Relaxed structures from a DFT study of SiHF adsorbed on Si-terminated NiSi2(111)

They can include metastable forms and reference structures, such as a clean host or a free molecule. Learned potentials proposed many of the starting structures, and made any amorphous part.

A slab (FHNi36Si73), relaxed in rev-vdW-DF2 with the first 54 atoms held:
111
Lattice="11.5344 0 0 -5.7672 9.9891 0 0 0 27.5" pbc="T T F"
Si 0 2.22 6
Si 3.845 2.22 6
Si 7.69 2.22 6
Si -1.922 5.55 6
Si 1.922 5.55 6
Si 5.767 5.55 6
Si -3.845 8.879 6
Si 0 8.879 6
Si 3.845 8.879 6
Ni 1.922 1.11 6.785
Ni 5.767 1.11 6.785
Ni 9.612 1.11 6.785
Ni 0 4.44 6.785
Ni 3.845 4.44 6.785
Ni 7.69 4.44 6.785
Ni -1.922 7.769 6.785
Ni 1.922 7.769 6.785
Ni 5.767 7.769 6.785
Si 0 0 7.57
Si 3.845 0 7.57
Si 7.69 0 7.57
Si -1.922 3.33 7.57
Si 1.922 3.33 7.57
Si 5.767 3.33 7.57
Si -3.845 6.659 7.57
Si 0 6.659 7.57
Si 3.845 6.659 7.57
Si 1.922 1.11 9.139
Si 5.767 1.11 9.139
Si 9.612 1.11 9.139
Si 0 4.44 9.139
Si 3.845 4.44 9.139
Si 7.69 4.44 9.139
Si -1.922 7.769 9.139
Si 1.922 7.769 9.139
Si 5.767 7.769 9.139
Ni 0 0 9.924
Ni 3.845 0 9.924
Ni 7.69 0 9.924
Ni -1.922 3.33 9.924
Ni 1.922 3.33 9.924
Ni 5.767 3.33 9.924
Ni -3.845 6.659 9.924
Ni 0 6.659 9.924
Ni 3.845 6.659 9.924
Si 0 2.22 10.709
Si 3.845 2.22 10.709
Si 7.69 2.22 10.709
Si -1.922 5.55 10.709
Si 1.922 5.55 10.709
Si 5.767 5.55 10.709
Si -3.845 8.879 10.709
Si 0 8.879 10.709
Si 3.845 8.879 10.709
Si -1.887 3.312 12.276
Si 1.953 3.307 12.272
Si 5.799 3.311 12.272
Si -3.809 6.642 12.275
Si 0.029 6.64 12.273
Si 3.873 6.639 12.272
Si -5.733 9.972 12.275
Si -1.892 9.968 12.267
Si 1.955 9.97 12.271
Ni 0.039 2.2 13.078
Ni 3.878 2.193 13.054
Ni 7.725 2.2 13.056
Ni -1.886 5.532 13.078
Ni 1.952 5.526 13.065
Ni 5.8 5.534 13.056
Ni -3.809 8.859 13.071
Ni 0.029 8.861 13.053
Ni 3.881 8.854 13.056
Si 5.805 1.087 13.85
Si 9.645 1.081 13.848
Si 3.883 4.412 13.836
Si 1.956 7.751 13.837
Si 1.961 1.086 13.864
Si 0.033 4.415 13.852
Si 7.719 4.417 13.85
Si -1.886 7.75 13.865
Si 5.801 7.747 13.858
Si 3.923 2.161 15.428
Si 7.747 2.188 15.431
Si 1.975 5.514 15.436
Si 5.803 5.512 15.438
Si 3.887 8.831 15.437
Si 0.045 8.877 15.426
Si 0.072 2.181 15.465
Si -1.861 5.529 15.466
Si -3.793 8.844 15.454
Ni 9.67 1.062 16.149
Ni 3.885 4.383 16.127
Ni 1.951 7.733 16.129
Ni 1.989 1.066 16.175
Ni 5.844 1.087 16.165
Ni 0.045 4.399 16.176
Ni 7.735 4.415 16.153
Ni -1.87 7.748 16.177
Ni 5.812 7.729 16.161
Si 5.803 3.307 16.883
Si 9.615 3.266 16.886
Si -3.799 6.631 16.893
Si 3.878 6.615 16.912
Si -5.714 9.946 16.895
Si 1.977 9.934 16.883
Si -1.855 9.963 16.914
Si 1.997 3.251 16.966
Si 0.026 6.666 16.968
Si 0.723 4.791 18.384
H 1.894 5.472 19.022
F -0.228 4.244 19.567

A slab (FHNi36Si73), relaxed in rev-vdW-DF2 with the first 54 atoms held:
111
Lattice="11.5344 0 0 -5.7672 9.9891 0 0 0 27.5" pbc="T T F"
Si 0 2.22 6
Si 3.845 2.22 6
Si 7.69 2.22 6
Si -1.922 5.55 6
Si 1.922 5.55 6
Si 5.767 5.55 6
Si -3.845 8.879 6
Si 0 8.879 6
Si 3.845 8.879 6
Ni 1.922 1.11 6.785
Ni 5.767 1.11 6.785
Ni 9.612 1.11 6.785
Ni 0 4.44 6.785
Ni 3.845 4.44 6.785
Ni 7.69 4.44 6.785
Ni -1.922 7.769 6.785
Ni 1.922 7.769 6.785
Ni 5.767 7.769 6.785
Si 0 0 7.57
Si 3.845 0 7.57
Si 7.69 0 7.57
Si -1.922 3.33 7.57
Si 1.922 3.33 7.57
Si 5.767 3.33 7.57
Si -3.845 6.659 7.57
Si 0 6.659 7.57
Si 3.845 6.659 7.57
Si 1.922 1.11 9.139
Si 5.767 1.11 9.139
Si 9.612 1.11 9.139
Si 0 4.44 9.139
Si 3.845 4.44 9.139
Si 7.69 4.44 9.139
Si -1.922 7.769 9.139
Si 1.922 7.769 9.139
Si 5.767 7.769 9.139
Ni 0 0 9.924
Ni 3.845 0 9.924
Ni 7.69 0 9.924
Ni -1.922 3.33 9.924
Ni 1.922 3.33 9.924
Ni 5.767 3.33 9.924
Ni -3.845 6.659 9.924
Ni 0 6.659 9.924
Ni 3.845 6.659 9.924
Si 0 2.22 10.709
Si 3.845 2.22 10.709
Si 7.69 2.22 10.709
Si -1.922 5.55 10.709
Si 1.922 5.55 10.709
Si 5.767 5.55 10.709
Si -3.845 8.879 10.709
Si 0 8.879 10.709
Si 3.845 8.879 10.709
Si -1.889 3.314 12.278
Si 1.973 3.308 12.272
Si 5.782 3.306 12.272
Si -3.813 6.635 12.28
Si 0.033 6.636 12.28
Si 3.876 6.643 12.268
Si -5.723 9.974 12.273
Si -1.89 9.959 12.279
Si 1.943 9.973 12.273
Ni 0.062 2.21 13.044
Ni 7.698 2.21 13.043
Ni 3.879 8.862 13.049
Ni 3.881 2.175 13.098
Ni -1.889 5.525 13.064
Ni 1.971 5.528 13.056
Ni 5.786 5.526 13.054
Ni -3.813 8.854 13.063
Ni 0.038 8.856 13.065
Si 9.647 1.111 13.736
Si 1.965 7.744 13.848
Si 5.799 7.744 13.844
Si 1.952 1.074 13.901
Si 5.814 1.074 13.903
Si 0.048 4.424 13.857
Si 3.881 4.404 13.869
Si 7.715 4.424 13.856
Si -1.885 7.746 13.868
Si 0.086 2.203 15.445
Si 7.716 2.203 15.444
Si 1.996 5.523 15.439
Si 5.805 5.521 15.437
Si 3.901 8.886 15.42
Si 3.901 2.144 15.491
Si -1.865 5.501 15.455
Si -3.782 8.827 15.462
Si 0.05 8.825 15.464
Ni 9.668 1.177 15.955
Ni 1.998 7.742 16.143
Ni 5.806 7.74 16.138
Ni 1.957 1.037 16.229
Ni 5.844 1.037 16.228
Ni 0.087 4.428 16.162
Ni 3.902 4.376 16.176
Ni 7.717 4.428 16.161
Ni -1.866 7.712 16.173
Si -1.868 3.304 16.897
Si 1.965 3.278 16.901
Si 5.835 3.277 16.902
Si -3.815 6.637 16.893
Si 0.08 6.638 16.901
Si 3.9 6.619 16.886
Si -1.868 9.93 16.935
Si 2.104 9.959 16.986
Si 5.696 9.957 16.986
Si 9.666 0.148 18.6
H 9.666 1.459 19.325
F 3.898 8.967 19.73
